Relaxed structures: I41/amd Sn(100) on Pnma TiSi(001)

4 cells of Sn(100) on 3 of TiSi(001), with [01-1] along [100]; the film is strained by −0.1% and −4.8% in the plane and +2.2% along its normal. The learned potential PET-MAD placed the film on the substrate, for up to three pairs of terminations. DFT then relaxed up to 6 Å on each side of the interface, with the rest of the substrate held and the rest of the film rigid, and the same atoms of each slab alone.

The interface (Si30Sn32Ti30), relaxed in r2SCAN+rVV10:
92
Lattice="0 6.4998 0 -10.8808 0 0 0 0 35.84" pbc="T T F"
Si -8.162 0.216 6.754
Si -4.535 0.216 6.754
Si -0.908 0.216 6.754
Ti -9.977 1.908 6.852
Ti -6.35 1.908 6.852
Ti -2.723 1.908 6.852
Si -8.163 3.554 7.679
Si -4.536 3.554 7.679
Si -0.909 3.554 7.679
Ti -9.976 5.382 7.914
Ti -6.349 5.382 7.914
Ti -2.722 5.382 7.914
Ti -8.162 1.163 9.202
Ti -4.535 1.163 9.202
Ti -0.908 1.163 9.202
Si -9.975 2.981 9.237
Si -6.348 2.981 9.237
Si -2.721 2.981 9.237
Si -9.975 6.213 10.313
Si -6.348 6.213 10.313
Si -2.721 6.213 10.313
Ti -8.161 4.403 10.362
Ti -4.534 4.403 10.362
Ti -0.907 4.403 10.362
Ti -9.974 2.107 11.65
Ti -6.347 2.107 11.65
Ti -2.72 2.107 11.65
Si -8.161 0.286 11.732
Si -4.534 0.286 11.732
Si -0.907 0.286 11.732
Si -8.161 3.536 12.782
Si -4.534 3.536 12.782
Si -0.907 3.536 12.782
Ti -9.974 5.36 12.874
Ti -6.348 5.352 12.858
Ti -2.719 5.352 12.859
Ti -8.175 1.145 14.149
Ti -0.891 1.146 14.149
Ti -4.532 1.15 14.152
Si -9.973 2.975 14.227
Si -6.352 2.965 14.226
Si -2.714 2.965 14.223
Ti -4.532 4.429 15.304
Si -9.973 6.225 15.318
Si -6.38 6.224 15.267
Si -2.685 6.224 15.268
Ti -8.161 4.404 15.367
Ti -0.905 4.404 15.364
Si -4.532 0.253 16.645
Ti -9.974 2.134 16.61
Ti -6.361 2.131 16.634
Ti -2.699 2.134 16.629
Si -8.149 0.32 16.788
Si -0.916 0.315 16.789
Si -4.534 3.505 17.664
Si -8.214 3.515 17.806
Si -0.844 3.522 17.799
Ti -6.33 5.266 17.799
Ti -2.741 5.263 17.805
Ti -9.968 5.441 17.931
Sn -4.511 1.123 19.198
Sn -10.017 1.552 19.543
Sn -6.948 2.791 20.109
Sn -2.152 2.844 20.082
Sn -1.42 6.203 20.124
Sn -7.657 6.259 20.111
Sn -4.584 4.736 20.198
Sn -9.938 4.283 20.521
Sn -9.922 1.361 22.998
Sn -7.193 6.194 23.048
Sn -2.002 6.388 23.032
Sn -4.692 1.472 23.149
Sn -1.742 2.978 23.163
Sn -7.428 3.127 23.171
Sn -4.467 4.579 23.152
Sn -10.165 4.825 23.282
Sn -4.469 1.302 26.141
Sn -10.139 1.462 26.134
Sn -7.189 2.927 26.141
Sn -1.979 3.087 26.134
Sn -9.91 4.552 26.141
Sn -4.699 4.712 26.134
Sn -1.749 6.177 26.141
Sn -7.419 6.337 26.134
Sn -9.918 1.303 29.121
Sn -4.68 1.458 29.131
Sn -1.757 2.928 29.121
Sn -7.4 3.083 29.131
Sn -4.478 4.553 29.121
Sn -10.12 4.708 29.131
Sn -7.198 6.178 29.121
Sn -1.96 6.333 29.131

The strained slab of I41/amd Sn(100) alone (Sn32), relaxed in r2SCAN+rVV10:
32
Lattice="0 6.4998 0 -10.8808 0 0 0 0 22.4" pbc="T T F"
Sn -4.509 1.381 6.768
Sn -10.059 1.486 6.762
Sn -7.23 3.006 6.768
Sn -1.898 3.111 6.762
Sn -9.95 4.63 6.768
Sn -4.618 4.736 6.762
Sn -1.789 6.255 6.768
Sn -7.338 6.361 6.762
Sn -9.977 1.406 9.702
Sn -4.591 1.462 9.707
Sn -1.817 3.031 9.702
Sn -7.311 3.087 9.707
Sn -10.032 4.712 9.707
Sn -4.537 4.656 9.702
Sn -7.257 6.281 9.702
Sn -1.871 6.337 9.707
Sn -4.45 1.355 12.691
Sn -10.12 1.515 12.685
Sn -7.171 2.98 12.691
Sn -1.96 3.14 12.685
Sn -9.891 4.605 12.691
Sn -4.68 4.765 12.685
Sn -1.73 6.23 12.691
Sn -7.4 6.39 12.685
Sn -9.899 1.356 15.671
Sn -4.661 1.511 15.681
Sn -1.738 2.981 15.671
Sn -7.381 3.136 15.681
Sn -4.459 4.606 15.671
Sn -10.101 4.761 15.681
Sn -7.179 6.231 15.671
Sn -1.941 6.386 15.681
